Relaxed structures from a DFT study of Co substituting for Si at the coincidence interface of B20 CoSi(001) with Ta-terminated WC-type TaN(0001)

They can include metastable forms and reference structures, such as a clean host or a free molecule. Learned potentials proposed many of the starting structures, and made any amorphous part.

A periodic cell (Co81N63Si79Ta84, net moment 6.1 μB), relaxed in r2SCAN with the first 74 atoms held:
307
Lattice="8.7644 0 0 -4.3822 17.5288 0 -0.3116 -1.0505 22.454" pbc="T T T"
Co 3.882 3.992 0.503
Co -0.502 4.121 0.508
Co 3.947 8.681 0.545
Co -0.561 8.758 0.528
Si 7.466 1.862 0.631
Si 3.067 6.29 0.577
Si -1.336 6.476 0.585
Si 2.982 1.716 0.663
Si 3.086 10.933 0.671
Si -1.466 11.014 0.71
Co -0.606 13.179 0.732
Co -0.593 17.106 0.742
Co 4.016 17.264 0.721
Co 4.055 13.082 0.756
Si 3.081 15.164 0.82
Si 1.692 13.062 0.906
Si -1.637 15.138 0.925
Si 1.684 17.248 0.906
Si 1.688 8.6 0.998
Si 1.69 4.043 1.128
Si 6.053 4.155 1.085
Co 0.833 6.434 1.306
Co 5.19 6.435 1.349
Si 6.054 8.641 1.275
Co 0.816 10.894 1.315
Co 5.2 1.917 1.366
Co 0.803 1.946 1.489
Co 0.853 15.151 1.524
Si -2.711 17.23 1.525
Co 5.17 10.843 1.577
Si -2.705 12.961 1.594
Co -3.662 15.147 1.78
N -0.018 4.941 19.437
N -0.019 -0.039 19.543
N 2.909 -0.026 19.532
N 5.828 0.007 19.532
N 7.292 2.448 19.5
N 1.429 2.474 19.473
N 4.379 2.505 19.486
N 2.913 4.954 19.464
N 5.825 4.983 19.461
N -1.473 7.415 19.494
N 1.437 7.44 19.463
N 4.38 7.473 19.518
N 0.001 9.927 19.483
N 2.921 9.933 19.542
N -2.922 9.959 19.544
N -1.463 12.439 19.6
N 1.44 12.474 19.552
N 4.381 12.469 19.633
N -2.93 14.991 19.624
N 0.008 15.025 19.561
N 2.909 14.967 19.618
Ta -1.467 4.138 20.834
Ta 2.89 1.722 20.862
Ta 2.886 6.648 20.875
Ta -1.422 9.074 20.869
Ta 4.372 -0.806 21.004
Ta 7.263 -0.847 20.96
Ta 0.023 1.628 21.005
Ta 5.803 1.726 21.044
Ta 1.437 4.118 21.017
Ta 4.364 4.226 20.956
Ta 0.008 6.552 20.969
Ta 5.821 6.644 21.05
Ta 1.441 9.048 21.025
Ta 4.381 9.159 21.033
Ta 0.008 11.543 21.02
Ta 2.894 11.606 20.99
Ta -1.439 14.159 20.99
Ta 1.46 -0.855 21.132
Ta 1.414 14.095 21.057
Ta -2.907 11.592 21.153
Ta 4.412 14.145 21.185
Co -1.42 5.434 2.616
Co 2.974 5.41 2.647
Co 7.316 0.99 2.729
Si 3.866 3.238 2.726
Si -0.54 3.272 2.721
Si -0.514 7.723 2.698
Si 3.853 7.704 2.715
Co 2.926 9.835 2.701
Co 3.014 1.01 2.821
Co -1.391 9.891 2.751
Si -0.483 12.102 2.868
Si 3.824 12.08 2.905
Co 2.919 14.16 2.886
Si -0.502 16.386 2.939
Co -1.394 14.206 2.985
Si 3.795 16.439 2.961
Si 0.83 5.464 3.442
Si 5.227 5.478 3.476
Si 0.825 9.892 3.522
Si 5.225 1.049 3.587
Si 0.82 1.071 3.632
Co 1.723 3.209 3.602
Co 6.112 3.207 3.565
Co 1.704 7.612 3.595
Co 6.112 7.647 3.579
Si 5.226 9.878 3.627
Si 0.83 14.216 3.715
Co -2.658 12.001 3.793
Co 1.71 11.974 3.781
Si -3.558 14.23 3.823
Co 1.709 16.333 3.806
Co -2.668 16.364 3.833
Co -0.487 4.182 4.83
Co 3.924 4.151 4.834
Si -1.354 6.314 4.864
Si 3.054 6.297 4.865
Co 3.908 8.537 4.883
Co -0.449 8.557 4.883
Co 8.269 -0.22 5.04
Si 3.03 1.899 4.973
Si 7.392 1.905 4.96
Si 3.033 10.662 5.043
Co -0.46 17.291 5.039
Si -1.324 10.684 5.054
Co -0.465 12.896 5.089
Co 3.884 12.895 5.069
Si 3.013 15.039 5.153
Si -1.35 15.051 5.161
Si 1.646 4.096 5.683
Si 6.046 4.091 5.701
Si 1.67 8.493 5.747
Co 5.197 1.947 5.824
Co 0.752 1.952 5.832
Co 0.758 6.355 5.75
Co 5.201 6.365 5.758
Si 6.063 8.493 5.775
Co 5.17 10.725 5.922
Si 1.66 12.841 5.946
Si -2.748 17.248 5.906
Si 1.653 17.23 5.903
Co 0.783 10.707 5.984
Si -2.719 12.858 5.954
Co -3.618 15.102 6.027
Co 0.79 15.091 6.011
Si 3.862 3.28 7.037
Co -1.396 5.401 6.983
Co 2.948 5.419 6.964
Co 7.359 1.036 7.142
Co 2.963 1.053 7.128
Si 3.872 7.65 7.098
Co 2.959 9.771 7.146
Si -0.534 3.287 7.16
Si -0.522 7.643 7.204
Co -1.396 9.747 7.17
Si -0.532 12.011 7.348
Co -1.423 14.176 7.301
Co 2.954 14.15 7.295
Si -0.536 16.433 7.291
Si 3.859 12.008 7.353
Si 3.854 16.446 7.37
Co 1.706 3.266 7.884
Si 0.795 5.439 7.885
Si 5.27 5.49 7.855
Co 1.698 7.558 7.878
Si 5.234 1.139 7.999
Si 0.789 1.151 8.034
Co 6.141 3.233 7.987
Co 6.152 7.553 8.046
Si 5.266 9.853 8.036
Si 0.876 9.734 8.138
Co 1.734 11.915 8.188
Co -2.661 11.986 8.197
Si -3.569 14.262 8.165
Si 0.835 14.251 8.152
Co -2.686 16.447 8.155
Co 1.751 16.407 8.192
Co 3.94 4.213 9.051
Co 3.946 8.536 9.213
Co 3.888 -0.116 9.334
Si 3.001 2.021 9.313
Co -0.554 4.211 9.331
Si 2.987 6.336 9.26
Co 8.232 -0.059 9.53
Co -0.544 8.488 9.461
Co -0.493 12.955 9.481
Co 3.831 12.965 9.505
Si -1.38 15.188 9.625
Si -1.4 10.703 9.744
Si 2.941 10.466 9.834
Si 1.928 4.232 9.928
Si 2.985 15.116 9.867
Si 7.364 2.113 9.957
Si 5.968 4.255 10.034
Si -1.396 6.301 9.96
Co 0.895 2.244 10.143
Co 5.024 2.16 10.118
Co 0.886 6.188 10.07
Co 5.006 6.327 10.084
Si 1.725 0.046 10.183
Si 5.967 -0.048 10.221
Co 1.834 8.3 10.226
Si 5.969 8.411 10.178
Co 0.741 10.605 10.302
Co 5.172 10.67 10.29
Si 1.624 12.813 10.271
Si -2.76 12.982 10.262
Co 0.739 15.214 10.313
Co -3.545 15.276 10.329
Ta 4.34 4.148 12.124
Ta 2.899 1.593 12.158
Ta 7.327 4.072 12.238
Ta 2.902 6.616 12.15
Ta 4.31 9.15 12.233
Ta -1.444 9.268 12.218
Ta -0.023 1.528 12.283
Ta 5.848 1.6 12.332
Ta 1.402 4.139 12.31
Ta -0.024 6.692 12.279
Ta 5.869 6.659 12.306
Ta 1.46 9.233 12.349
Ta 2.918 11.671 12.283
Ta -0.012 11.766 12.337
Ta 4.351 14.094 12.343
Ta -1.466 14.177 12.251
Ta 2.928 16.579 12.285
Ta -0.017 16.686 12.293
Ta 1.477 14.19 12.432
Ta -2.946 11.669 12.453
Ta -2.972 16.6 12.452
N 1.442 2.424 13.706
N 4.361 2.458 13.679
N -0.032 5 13.733
N 2.904 4.972 13.677
N 5.829 4.954 13.675
N -1.473 7.524 13.731
N 1.449 7.494 13.719
N 4.369 7.479 13.709
N -0.017 -0.085 13.832
N 5.826 -0.075 13.774
N 2.902 -0.048 13.773
N 7.305 2.454 13.755
N -0.023 10.031 13.775
N 2.926 9.988 13.774
N 5.826 9.975 13.768
N -1.476 12.513 13.829
N 1.444 12.484 13.823
N -2.936 14.938 13.821
N -0.022 14.999 13.792
N 2.929 14.966 13.847
N 4.376 12.469 13.857
Ta 2.907 1.628 15.148
Ta 1.444 4.131 15.145
Ta 4.366 4.131 15.112
Ta 7.288 4.133 15.146
Ta 2.909 6.641 15.127
Ta -0.014 1.62 15.189
Ta 5.827 1.623 15.182
Ta 5.828 6.641 15.155
Ta -0.015 6.652 15.158
Ta 1.449 9.15 15.196
Ta 4.373 9.14 15.184
Ta -1.474 9.153 15.179
Ta 2.911 11.647 15.235
Ta -0.013 11.657 15.237
Ta -1.47 14.152 15.242
Ta 2.908 16.646 15.231
Ta -0.015 16.654 15.213
Ta -2.931 11.648 15.267
Ta 1.45 14.149 15.265
Ta 4.372 14.141 15.272
Ta -2.932 16.642 15.255
N 1.447 2.462 16.606
N 4.367 2.468 16.597
N 7.289 2.457 16.616
N -0.011 4.964 16.59
N 2.909 4.965 16.577
N 5.823 4.968 16.584
N -1.477 7.467 16.609
N 1.451 7.468 16.603
N 4.37 7.47 16.608
N -0.009 9.974 16.645
N -0.014 -0.049 16.673
N 2.909 -0.042 16.655
N 5.829 -0.041 16.657
N 2.916 9.972 16.654
N 5.829 9.971 16.66
N -1.473 12.482 16.701
N 1.454 12.477 16.692
N 4.372 12.477 16.716
N -2.933 14.975 16.714
N -0.014 14.986 16.69
N 2.916 14.977 16.708
Ta 2.908 1.634 18.048
Ta -1.479 4.13 18.023
Ta 1.447 4.132 18.044
Ta 4.369 4.139 18.033
Ta -0.013 6.625 18.044
Ta 2.911 6.63 18.031
Ta -0.016 1.625 18.079
Ta 5.827 1.636 18.08
Ta 5.827 6.634 18.062
Ta -1.473 9.127 18.065
Ta 1.455 9.13 18.083
Ta 4.375 9.135 18.099
Ta -0.008 11.636 18.121
Ta 2.916 11.636 18.132
Ta 1.451 14.148 18.148
Ta -2.934 16.653 18.148
Ta -0.011 16.665 18.112
Ta 2.908 16.653 18.121
Ta -2.93 11.64 18.165
Ta -1.468 14.147 18.151
Ta 4.374 14.144 18.19

A periodic cell (Co81N63Si79Ta84, net moment 8.9 μB), relaxed in r2SCAN with the first 74 atoms held:
307
Lattice="8.7644 0 0 -4.3822 17.5288 0 -0.3116 -1.0505 22.454" pbc="T T T"
Co 3.882 3.992 0.503
Co -0.502 4.121 0.508
Co 3.947 8.681 0.545
Co -0.561 8.758 0.528
Si 7.466 1.862 0.631
Si 3.067 6.29 0.577
Si -1.336 6.476 0.585
Si 2.982 1.716 0.663
Si 3.086 10.933 0.671
Si -1.466 11.014 0.71
Co -0.606 13.179 0.732
Co -0.593 17.106 0.742
Co 4.016 17.264 0.721
Co 4.055 13.082 0.756
Si 3.081 15.164 0.82
Si 1.692 13.062 0.906
Si -1.637 15.138 0.925
Si 1.684 17.248 0.906
Si 1.688 8.6 0.998
Si 1.69 4.043 1.128
Si 6.053 4.155 1.085
Co 0.833 6.434 1.306
Co 5.19 6.435 1.349
Si 6.054 8.641 1.275
Co 0.816 10.894 1.315
Co 5.2 1.917 1.366
Co 0.803 1.946 1.489
Co 0.853 15.151 1.524
Si -2.711 17.23 1.525
Co 5.17 10.843 1.577
Si -2.705 12.961 1.594
Co -3.662 15.147 1.78
N -0.018 4.941 19.437
N -0.019 -0.039 19.543
N 2.909 -0.026 19.532
N 5.828 0.007 19.532
N 7.292 2.448 19.5
N 1.429 2.474 19.473
N 4.379 2.505 19.486
N 2.913 4.954 19.464
N 5.825 4.983 19.461
N -1.473 7.415 19.494
N 1.437 7.44 19.463
N 4.38 7.473 19.518
N 0.001 9.927 19.483
N 2.921 9.933 19.542
N -2.922 9.959 19.544
N -1.463 12.439 19.6
N 1.44 12.474 19.552
N 4.381 12.469 19.633
N -2.93 14.991 19.624
N 0.008 15.025 19.561
N 2.909 14.967 19.618
Ta -1.467 4.138 20.834
Ta 2.89 1.722 20.862
Ta 2.886 6.648 20.875
Ta -1.422 9.074 20.869
Ta 4.372 -0.806 21.004
Ta 7.263 -0.847 20.96
Ta 0.023 1.628 21.005
Ta 5.803 1.726 21.044
Ta 1.437 4.118 21.017
Ta 4.364 4.226 20.956
Ta 0.008 6.552 20.969
Ta 5.821 6.644 21.05
Ta 1.441 9.048 21.025
Ta 4.381 9.159 21.033
Ta 0.008 11.543 21.02
Ta 2.894 11.606 20.99
Ta -1.439 14.159 20.99
Ta 1.46 -0.855 21.132
Ta 1.414 14.095 21.057
Ta -2.907 11.592 21.153
Ta 4.412 14.145 21.185
Co -1.414 5.43 2.62
Co 2.977 5.401 2.648
Co 7.307 0.984 2.736
Si 3.867 3.242 2.728
Si -0.54 3.273 2.72
Si -0.504 7.728 2.698
Si 3.857 7.708 2.717
Co 2.93 9.847 2.702
Co -1.389 9.892 2.745
Co 3.01 1.019 2.824
Si -0.482 12.105 2.862
Si 3.831 12.089 2.908
Co 2.927 14.169 2.884
Si -0.497 16.395 2.946
Co -1.388 14.211 2.986
Si 3.798 16.436 2.963
Si 0.838 5.486 3.449
Si 5.231 5.485 3.477
Si 0.827 9.896 3.529
Si 0.822 1.073 3.634
Si 5.224 1.056 3.602
Co 1.716 3.199 3.632
Co 6.114 3.209 3.568
Co 1.719 7.633 3.591
Co 6.113 7.65 3.569
Si 5.232 9.883 3.627
Si 0.84 14.231 3.715
Co -2.654 12.012 3.789
Co 1.705 11.983 3.773
Si -3.556 14.237 3.826
Co 1.721 16.35 3.821
Co -2.664 16.376 3.837
Co -0.464 4.171 4.828
Co 3.928 4.159 4.831
Si -1.343 6.321 4.861
Si 3.051 6.306 4.865
Co 3.913 8.547 4.886
Co -0.463 8.555 4.874
Co 8.268 -0.193 5.037
Si 3.039 1.909 4.992
Si 7.388 1.919 4.98
Si -1.328 10.685 5.04
Si 3.04 10.673 5.04
Co 3.922 -0.224 5.052
Co -0.451 12.91 5.08
Co 3.895 12.898 5.08
Si 3.021 15.045 5.158
Si -1.345 15.066 5.161
Si 1.657 4.132 5.704
Si 6.052 4.103 5.703
Co 0.764 6.359 5.73
Co 5.205 6.375 5.748
Si 1.665 8.504 5.745
Co 5.195 1.949 5.836
Co 0.758 1.983 5.845
Si 6.076 8.496 5.767
Si 1.63 -0.273 5.923
Co 0.785 10.732 5.912
Co 5.186 10.729 5.927
Si 1.674 12.859 5.942
Si 1.66 17.246 5.931
Si -2.712 12.862 5.951
Co -3.611 15.117 6.028
Co 0.795 15.101 6.01
Si 3.867 3.298 7.038
Co -1.372 5.412 6.979
Co 2.986 5.447 6.971
Co 2.941 1.064 7.143
Si 3.878 7.67 7.099
Co 2.969 9.787 7.142
Co 7.389 1.068 7.157
Si -0.526 3.29 7.216
Si -0.516 7.65 7.172
Co -1.394 9.771 7.168
Si -0.512 12.026 7.333
Si 3.867 12.02 7.338
Co -1.415 14.181 7.292
Co 2.975 14.171 7.292
Si -0.521 16.446 7.295
Si 3.87 16.46 7.402
Si 5.294 5.496 7.844
Co 1.721 3.292 7.896
Co 6.12 3.266 7.948
Si 0.819 5.473 7.883
Co 1.689 7.61 7.933
Si 5.284 1.161 8.031
Co 6.164 7.565 8.039
Si 0.828 9.812 8.036
Si 5.269 9.844 8.034
Si 0.743 1.182 8.12
Si 0.855 14.25 8.148
Co -2.632 11.971 8.198
Co 1.727 11.953 8.162
Si -3.557 14.258 8.16
Co -2.683 16.448 8.174
Co 1.767 16.407 8.206
Co 3.973 4.224 9.055
Si 3.045 6.312 9.209
Co 3.939 8.528 9.232
Co 3.926 -0.115 9.321
Si 3.015 2.034 9.305
Co -0.469 4.254 9.358
Co -0.501 8.496 9.419
Co 3.866 12.944 9.506
Co -0.492 12.961 9.487
Si 3.032 10.606 9.643
Si -1.354 15.187 9.622
Co 8.322 -0.2 9.712
Si -1.351 10.703 9.784
Si 3.006 15.086 9.884
Co 7.377 2.086 9.995
Si 6.016 4.192 10.021
Si 1.989 4.274 9.957
Si -1.372 6.313 9.955
Co 0.946 6.268 10.084
Co 5.042 6.316 10.082
Si 1.825 8.353 10.079
Si 6.004 -0.003 10.223
Si 1.811 0.052 10.186
Co 4.984 2.159 10.152
Co 0.981 2.277 10.195
Si 5.983 8.406 10.172
Co 0.845 10.52 10.284
Co 5.195 10.654 10.292
Si 1.638 12.796 10.258
Si -2.731 12.972 10.258
Co -3.498 15.226 10.332
Co 0.756 15.205 10.305
Ta 4.343 4.157 12.121
Ta 2.895 6.621 12.136
Ta 2.891 1.607 12.175
Ta 7.322 4.059 12.222
Ta 4.322 9.14 12.24
Ta -1.448 9.246 12.228
Ta -0.036 1.528 12.266
Ta 5.822 1.59 12.338
Ta 1.391 4.135 12.309
Ta -0.038 6.66 12.291
Ta 5.872 6.653 12.306
Ta 2.925 11.632 12.261
Ta 0.001 11.748 12.315
Ta 4.355 14.074 12.337
Ta -1.459 14.171 12.251
Ta 2.904 16.573 12.296
Ta -0.029 16.68 12.273
Ta 1.456 9.223 12.395
Ta -2.943 11.659 12.45
Ta 1.477 14.175 12.419
Ta -2.981 16.599 12.431
N 1.44 2.425 13.705
N 7.298 2.449 13.741
N 4.35 2.461 13.685
N -0.037 4.989 13.741
N 2.905 4.975 13.67
N 5.822 4.95 13.679
N -1.474 7.514 13.739
N 1.447 7.477 13.727
N 4.372 7.475 13.712
N -0.027 -0.088 13.82
N 2.896 -0.052 13.767
N 5.817 -0.081 13.773
N -0.022 10.021 13.777
N 2.924 9.984 13.782
N 5.827 9.963 13.769
N -1.469 12.503 13.818
N 1.449 12.47 13.812
N -2.938 14.934 13.808
N -0.02 14.993 13.785
N 2.926 14.955 13.844
N 4.38 12.459 13.853
Ta 2.902 1.623 15.149
Ta 1.442 4.127 15.145
Ta 4.363 4.129 15.111
Ta 7.284 4.127 15.143
Ta 2.909 6.636 15.128
Ta -0.018 1.615 15.181
Ta 5.822 1.618 15.18
Ta -0.016 6.644 15.163
Ta 5.826 6.636 15.158
Ta -1.474 9.146 15.183
Ta 1.449 9.142 15.206
Ta 4.372 9.136 15.188
Ta 2.912 11.643 15.233
Ta -0.012 11.652 15.231
Ta -1.471 14.148 15.236
Ta -2.937 16.638 15.246
Ta -0.019 16.648 15.208
Ta 2.904 16.64 15.227
Ta -2.929 11.643 15.265
Ta 1.449 14.142 15.259
Ta 4.372 14.136 15.267
N 1.443 2.459 16.605
N 4.365 2.465 16.598
N 7.286 2.452 16.612
N -0.013 4.96 16.592
N 2.907 4.962 16.578
N 5.821 4.963 16.585
N -1.478 7.463 16.611
N 1.45 7.464 16.607
N 4.369 7.466 16.609
N -0.01 9.972 16.646
N -0.015 -0.052 16.668
N 2.906 -0.046 16.652
N 5.826 -0.045 16.655
N 2.917 9.97 16.656
N 5.829 9.968 16.661
N -1.472 12.479 16.697
N 1.453 12.474 16.688
N 4.373 12.474 16.713
N -2.934 14.973 16.709
N -0.015 14.983 16.686
N 2.915 14.973 16.705
Ta 2.906 1.631 18.047
Ta -1.48 4.127 18.022
Ta 1.446 4.13 18.044
Ta 4.368 4.137 18.033
Ta -0.014 6.622 18.046
Ta 2.91 6.627 18.033
Ta -0.018 1.623 18.076
Ta 5.826 1.633 18.079
Ta 5.826 6.632 18.063
Ta -1.473 9.125 18.066
Ta 1.455 9.129 18.086
Ta 4.375 9.134 18.1
Ta -0.008 11.635 18.119
Ta 2.916 11.635 18.131
Ta -1.468 14.146 18.148
Ta 1.451 14.147 18.146
Ta -2.935 16.651 18.145
Ta -0.013 16.663 18.11
Ta 2.908 16.651 18.119
Ta -2.93 11.639 18.164
Ta 4.374 14.142 18.188

A periodic cell (Co81N63Si79Ta84, net moment 8.3 μB), relaxed in r2SCAN with the first 74 atoms held:
307
Lattice="8.7644 0 0 -4.3822 17.5288 0 -0.3116 -1.0505 22.454" pbc="T T T"
Co 3.882 3.992 0.503
Co -0.502 4.121 0.508
Co 3.947 8.681 0.545
Co -0.561 8.758 0.528
Si 7.466 1.862 0.631
Si 3.067 6.29 0.577
Si -1.336 6.476 0.585
Si 2.982 1.716 0.663
Si 3.086 10.933 0.671
Si -1.466 11.014 0.71
Co -0.606 13.179 0.732
Co -0.593 17.106 0.742
Co 4.016 17.264 0.721
Co 4.055 13.082 0.756
Si 3.081 15.164 0.82
Si 1.692 13.062 0.906
Si -1.637 15.138 0.925
Si 1.684 17.248 0.906
Si 1.688 8.6 0.998
Si 1.69 4.043 1.128
Si 6.053 4.155 1.085
Co 0.833 6.434 1.306
Co 5.19 6.435 1.349
Si 6.054 8.641 1.275
Co 0.816 10.894 1.315
Co 5.2 1.917 1.366
Co 0.803 1.946 1.489
Co 0.853 15.151 1.524
Si -2.711 17.23 1.525
Co 5.17 10.843 1.577
Si -2.705 12.961 1.594
Co -3.662 15.147 1.78
N -0.018 4.941 19.437
N -0.019 -0.039 19.543
N 2.909 -0.026 19.532
N 5.828 0.007 19.532
N 7.292 2.448 19.5
N 1.429 2.474 19.473
N 4.379 2.505 19.486
N 2.913 4.954 19.464
N 5.825 4.983 19.461
N -1.473 7.415 19.494
N 1.437 7.44 19.463
N 4.38 7.473 19.518
N 0.001 9.927 19.483
N 2.921 9.933 19.542
N -2.922 9.959 19.544
N -1.463 12.439 19.6
N 1.44 12.474 19.552
N 4.381 12.469 19.633
N -2.93 14.991 19.624
N 0.008 15.025 19.561
N 2.909 14.967 19.618
Ta -1.467 4.138 20.834
Ta 2.89 1.722 20.862
Ta 2.886 6.648 20.875
Ta -1.422 9.074 20.869
Ta 4.372 -0.806 21.004
Ta 7.263 -0.847 20.96
Ta 0.023 1.628 21.005
Ta 5.803 1.726 21.044
Ta 1.437 4.118 21.017
Ta 4.364 4.226 20.956
Ta 0.008 6.552 20.969
Ta 5.821 6.644 21.05
Ta 1.441 9.048 21.025
Ta 4.381 9.159 21.033
Ta 0.008 11.543 21.02
Ta 2.894 11.606 20.99
Ta -1.439 14.159 20.99
Ta 1.46 -0.855 21.132
Ta 1.414 14.095 21.057
Ta -2.907 11.592 21.153
Ta 4.412 14.145 21.185
Co -1.419 5.438 2.618
Co 2.977 5.414 2.649
Co 7.318 1.005 2.734
Si 3.867 3.247 2.732
Si -0.534 3.282 2.728
Si -0.507 7.731 2.699
Si 3.852 7.713 2.715
Co 2.933 9.848 2.706
Co -1.391 9.898 2.744
Co 3.016 1.019 2.825
Si -0.474 12.115 2.857
Si 3.824 12.092 2.904
Co 2.92 14.173 2.887
Si -0.496 16.402 2.947
Co -1.393 14.216 2.989
Si 3.795 16.451 2.964
Si 0.835 5.484 3.457
Si 5.226 5.492 3.48
Si 0.828 9.913 3.522
Si 0.823 1.093 3.64
Si 5.228 1.065 3.597
Co 1.725 3.232 3.609
Co 6.111 3.219 3.576
Co 1.714 7.633 3.587
Co 6.111 7.655 3.569
Si 5.228 9.893 3.623
Si 0.835 14.246 3.72
Co -2.653 12.027 3.787
Co 1.702 12.015 3.787
Si -3.555 14.255 3.828
Co -2.666 16.39 3.834
Co 1.706 16.359 3.81
Co -0.488 4.196 4.835
Co 3.929 4.169 4.842
Si -1.349 6.331 4.872
Si 3.042 6.315 4.874
Co -0.467 8.567 4.865
Co 3.906 8.56 4.877
Co 8.27 -0.196 5.042
Si 3.027 1.931 4.985
Si 7.401 1.933 4.975
Si -1.331 10.699 5.029
Si 3.033 10.69 5.028
Co 3.918 -0.198 5.053
Co -0.468 12.933 5.077
Co 3.886 12.927 5.066
Si -1.351 15.093 5.166
Si 3.012 15.075 5.153
Si 1.648 4.142 5.699
Si 6.059 4.131 5.709
Co 0.758 6.374 5.747
Co 5.193 6.388 5.742
Si 1.658 8.525 5.735
Co 0.767 1.994 5.842
Si 6.067 8.516 5.761
Si 6.035 -0.264 5.908
Si 1.635 -0.24 5.914
Co 5.196 1.996 5.857
Co 0.773 10.765 5.902
Co 5.175 10.761 5.913
Si 1.662 12.89 5.936
Si -2.721 12.889 5.95
Co -3.613 15.142 6.029
Co 0.777 15.134 6.025
Co -1.381 5.434 7.012
Co 2.979 5.455 6.992
Si 3.849 3.322 7.066
Si 3.871 7.697 7.088
Co -1.405 9.805 7.149
Co 2.957 9.82 7.128
Co 2.949 1.104 7.16
Co 7.336 1.082 7.155
Si -0.518 3.33 7.184
Si -0.526 7.675 7.177
Si -0.53 12.057 7.334
Si 3.854 12.052 7.327
Co -1.431 14.211 7.298
Co 2.957 14.204 7.289
Si -0.542 16.485 7.32
Si 3.841 16.483 7.366
Si 5.28 5.546 7.847
Co 1.684 3.313 7.895
Si 0.839 5.476 7.923
Co 1.681 7.648 7.912
Si 0.781 1.206 8.04
Si 5.221 1.18 8.028
Co 6.168 3.268 8.016
Co 6.142 7.621 8.025
Si 0.814 9.854 8.018
Si 5.262 9.883 8.018
Co -2.648 12.009 8.201
Co 1.709 11.997 8.153
Si -3.569 14.305 8.162
Si 0.83 14.276 8.153
Co 1.734 16.445 8.199
Co -2.692 16.495 8.172
Co 4.013 4.252 9.08
Si 3.009 6.335 9.209
Co 3.922 8.574 9.205
Co 3.853 -0.034 9.378
Si 2.966 2.167 9.401
Co -0.536 4.298 9.368
Co -0.525 8.57 9.402
Co 8.211 -0.011 9.51
Co -0.522 13.002 9.498
Co 3.847 12.996 9.488
Si 3.021 10.659 9.607
Si -1.393 15.244 9.656
Si -1.368 10.759 9.825
Si 7.348 2.153 9.942
Si -1.402 6.411 9.922
Si 2.973 15.137 9.854
Co 1.995 4.425 10.039
Si 1.831 8.443 10.03
Co 5.035 2.212 10.145
Si 6.007 4.347 10.058
Co 0.875 6.397 10.077
Co 5.008 6.413 10.069
Si 5.953 -0.029 10.228
Si 1.672 0.11 10.195
Co 0.846 2.331 10.168
Si 5.966 8.472 10.156
Co 0.843 10.558 10.267
Co 5.168 10.694 10.28
Si 1.62 12.819 10.256
Si -2.77 13.015 10.259
Co 0.732 15.222 10.319
Co -3.565 15.305 10.334
Ta 4.356 4.13 12.135
Ta 2.874 6.589 12.114
Ta 2.906 1.579 12.159
Ta 7.337 4.033 12.241
Ta 4.311 9.127 12.222
Ta -1.451 9.232 12.228
Ta -0.021 1.496 12.284
Ta 5.85 1.582 12.343
Ta 1.397 4.093 12.282
Ta -0.054 6.63 12.287
Ta 5.874 6.629 12.293
Ta 2.92 11.626 12.253
Ta 0.001 11.734 12.319
Ta 4.351 14.072 12.338
Ta -1.454 14.164 12.251
Ta 2.929 16.562 12.28
Ta -0.01 16.67 12.301
Ta 1.449 9.193 12.381
Ta -2.94 11.655 12.44
Ta 1.481 14.168 12.427
Ta -2.957 16.583 12.45
N 1.445 2.407 13.709
N 4.365 2.442 13.682
N 5.827 4.934 13.678
N -0.022 4.959 13.743
N 2.9 4.957 13.659
N -1.476 7.501 13.735
N 1.442 7.458 13.716
N 4.371 7.46 13.693
N -0.009 -0.105 13.831
N 2.907 -0.064 13.779
N 5.83 -0.092 13.781
N 7.309 2.425 13.763
N -0.022 10.01 13.774
N 2.919 9.972 13.766
N 5.825 9.954 13.758
N -1.467 12.495 13.816
N 1.45 12.462 13.812
N 4.38 12.45 13.847
N -2.933 14.922 13.818
N 2.932 14.949 13.842
N -0.015 14.982 13.793
Ta 1.447 4.113 15.145
Ta 4.366 4.118 15.111
Ta 7.288 4.115 15.148
Ta 2.909 6.625 15.117
Ta -0.011 1.603 15.191
Ta 2.91 1.613 15.151
Ta 5.83 1.607 15.187
Ta -0.016 6.63 15.16
Ta 5.826 6.626 15.151
Ta -1.474 9.136 15.179
Ta 1.448 9.13 15.197
Ta 4.37 9.125 15.177
Ta -0.011 11.642 15.23
Ta 2.913 11.632 15.228
Ta -1.467 14.137 15.239
Ta -0.012 16.639 15.216
Ta 2.911 16.63 15.23
Ta -2.929 11.633 15.26
Ta 1.452 14.133 15.261
Ta 4.375 14.126 15.268
Ta -2.928 16.626 15.255
N 7.291 2.446 16.618
N 1.449 2.451 16.608
N 4.369 2.459 16.599
N -0.011 4.953 16.592
N 2.91 4.956 16.574
N 5.823 4.958 16.584
N -1.478 7.456 16.608
N 1.451 7.456 16.602
N 4.369 7.46 16.602
N -0.009 9.963 16.643
N -0.011 -0.06 16.674
N 2.911 -0.052 16.656
N 5.832 -0.052 16.659
N 2.916 9.962 16.651
N 5.828 9.96 16.656
N -1.471 12.471 16.697
N 1.455 12.466 16.687
N 4.374 12.466 16.711
N -2.931 14.964 16.712
N -0.012 14.975 16.689
N 2.918 14.966 16.706
Ta 2.909 1.628 18.049
Ta -1.479 4.124 18.024
Ta 1.448 4.127 18.044
Ta 4.369 4.135 18.032
Ta -0.013 6.619 18.044
Ta 2.911 6.624 18.029
Ta -0.015 1.619 18.079
Ta 5.828 1.631 18.082
Ta 5.826 6.629 18.06
Ta -1.473 9.121 18.064
Ta 1.455 9.124 18.083
Ta 4.375 9.13 18.096
Ta -0.007 11.63 18.119
Ta 2.916 11.63 18.129
Ta -1.467 14.141 18.149
Ta 1.452 14.142 18.147
Ta -2.933 16.646 18.148
Ta 2.909 16.647 18.121
Ta -0.011 16.659 18.113
Ta -2.93 11.634 18.162
Ta 4.375 14.137 18.188
